Relaxed surfaces of RhPd5 (P-3m1)

Miller indices refer to the conventional cell with roughly a = 2.8 Å, c = 13.5 Å. A slab's termination, or an adsorbate's site, needn't be the most stable one. Unless it was free, the lattice is the bulk crystal's, which may come from another functional.

A (0001) slab (5 Pd and 1 Rh atoms, net moment 3.3 μB), relaxed in r2SCAN with the first 2 atoms held:
6
Lattice="2.7517 0 0 -1.3758 2.383 0 0 0 25.6196" pbc="T T F"
Pd 1.376 0.794 11.737
Rh 0 0 13.951
Pd 0 0 7.183
Pd 0 1.589 9.461
Pd 0 1.589 16.148
Pd 1.376 0.794 18.431

A (0001) slab (5 Pd and 1 Rh atoms, net moment 3.6 μB), relaxed in r2SCAN with the first 2 atoms held:
6
Lattice="2.7517 0 0 -1.3758 2.383 0 0 0 25.617" pbc="T T F"
Pd 0 1.589 11.597
Pd 1.376 0.794 13.882
Pd 1.376 0.794 7.18
Rh 0 0 9.396
Pd 0 0 16.151
Pd 0 1.589 18.424

A (01-12) slab (25 Pd and 5 Rh atoms, net moment 17.4 μB), relaxed in r2SCAN:
30
Lattice="2.7517 0 0 0 14.375 0 0 0 23.3638" pbc="T T F"
Pd 0 1.536 7.175
Pd 1.376 3.969 7.19
Pd 0 6.383 7.187
Pd 1.376 8.795 7.183
Pd 0 11.22 7.169
Rh 1.376 13.574 7.301
Rh 0 0.006 9.428
Pd 1.376 2.355 9.447
Pd 0 4.768 9.445
Pd 1.376 7.18 9.44
Pd 0 9.59 9.437
Pd 1.376 12.001 9.434
Rh 1.376 0.79 11.682
Pd 0 3.134 11.695
Pd 1.376 5.558 11.686
Pd 0 7.978 11.682
Pd 1.376 10.397 11.678
Pd 0 12.821 11.669
Rh 0 1.574 13.936
Pd 1.376 3.955 13.93
Pd 0 6.366 13.927
Pd 1.376 8.776 13.924
Pd 0 11.187 13.919
Pd 1.376 13.601 13.917
Rh 1.376 2.381 16.063
Pd 0 0.044 16.189
Pd 0 4.735 16.195
Pd 1.376 7.16 16.181
Pd 0 9.572 16.177
Pd 1.376 11.986 16.174

A (01-11) slab (50 Pd and 10 Rh atoms, net moment 34.2 μB), relaxed in r2SCAN:
60
Lattice="2.7517 0 0 0 27.5394 0 0 0 26.0753" pbc="T T F"
Pd 0 6.762 7.302
Pd 1.376 9.105 7.631
Pd 0 22.901 7.644
Pd 0 11.454 7.976
Pd 1.376 25.255 7.974
Rh 1.376 13.739 8.475
Rh 0 27.516 8.469
Pd 1.376 2.29 8.698
Pd 0 16.049 8.703
Pd 0 4.675 9.033
Pd 1.376 18.436 9.061
Pd 0 20.817 9.378
Pd 1.376 7.078 9.594
Pd 1.376 23.22 9.941
Pd 0 9.47 9.982
Pd 1.376 11.842 10.338
Pd 0 25.615 10.332
Rh 1.376 0.426 10.696
Rh 0 14.189 10.7
Pd 0 2.74 11.063
Pd 1.376 16.507 11.07
Pd 1.376 5.105 11.447
Pd 0 18.894 11.402
Pd 1.376 21.257 11.8
Pd 0 7.501 11.912
Pd 1.376 9.892 12.322
Pd 0 23.655 12.266
Pd 0 12.279 12.67
Pd 1.376 26.051 12.664
Rh 0 0.825 13.038
Rh 1.376 14.594 13.038
Pd 1.376 3.138 13.411
Pd 0 16.91 13.405
Pd 0 5.534 13.81
Pd 1.376 19.297 13.753
Pd 0 21.688 14.164
Pd 1.376 7.932 14.275
Pd 1.376 24.084 14.628
Pd 0 10.295 14.673
Pd 1.376 12.682 15.005
Pd 0 26.449 15.012
Rh 1.376 1.223 15.379
Rh 0 15 15.376
Pd 0 3.574 15.744
Pd 1.376 17.347 15.738
Pd 1.376 5.969 16.134
Pd 0 19.719 16.094
Pd 1.376 22.111 16.481
Pd 0 8.372 16.697
Pd 1.376 10.753 17.015
Pd 0 24.514 17.042
Pd 0 13.14 17.372
Pd 1.376 26.899 17.377
Rh 0 1.673 17.606
Rh 1.376 15.45 17.6
Pd 1.376 3.934 18.102
Pd 0 17.735 18.099
Pd 0 6.288 18.431
Pd 1.376 20.084 18.444
Pd 0 22.427 18.774

A (01-13) slab (50 Pd and 10 Rh atoms, net moment 34 μB), relaxed in r2SCAN:
60
Lattice="2.7517 0 0 0 30.6616 0 0 0 24.8803" pbc="T T F"
Pd 0 5.835 7.243
Pd 1.376 3.487 7.538
Pd 0 18.797 7.59
Pd 0 1.124 7.876
Pd 1.376 16.434 7.902
Rh 0 14.195 8.378
Rh 1.376 29.513 8.364
Pd 1.376 11.873 8.584
Pd 0 27.191 8.583
Pd 0 9.513 8.908
Pd 1.376 24.822 8.946
Pd 1.376 7.158 9.186
Pd 0 22.464 9.246
Pd 1.376 20.1 9.542
Pd 0 4.717 9.643
Pd 1.376 2.307 9.999
Pd 0 17.653 10.002
Rh 0 30.653 10.337
Rh 1.376 15.315 10.37
Pd 0 12.968 10.725
Pd 1.376 28.305 10.713
Pd 1.376 10.599 11.06
Pd 0 25.924 11.073
Pd 0 8.21 11.348
Pd 1.376 23.55 11.401
Pd 1.376 5.835 11.714
Pd 0 21.157 11.693
Pd 0 3.434 12.086
Pd 1.376 18.776 12.077
Rh 1.376 1.111 12.44
Rh 0 16.442 12.44
Pd 1.376 14.108 12.803
Pd 0 29.45 12.795
Pd 0 11.727 13.188
Pd 1.376 27.049 13.166
Pd 1.376 9.334 13.48
Pd 0 24.674 13.532
Pd 0 6.96 13.808
Pd 1.376 22.285 13.82
Pd 1.376 4.579 14.168
Pd 0 19.916 14.155
Rh 0 2.231 14.543
Rh 1.376 17.57 14.51
Pd 0 15.231 14.878
Pd 1.376 30.577 14.882
Pd 0 28.167 15.237
Pd 1.376 12.784 15.338
Pd 0 10.421 15.634
Pd 1.376 25.726 15.694
Pd 1.376 8.062 15.934
Pd 0 23.371 15.973
Pd 0 5.693 16.297
Pd 1.376 21.012 16.296
Rh 1.376 3.371 16.516
Rh 0 18.689 16.502
Pd 0 1.099 17.004
Pd 1.376 16.45 16.979
Pd 0 14.087 17.29
Pd 1.376 29.397 17.343
Pd 0 27.049 17.637
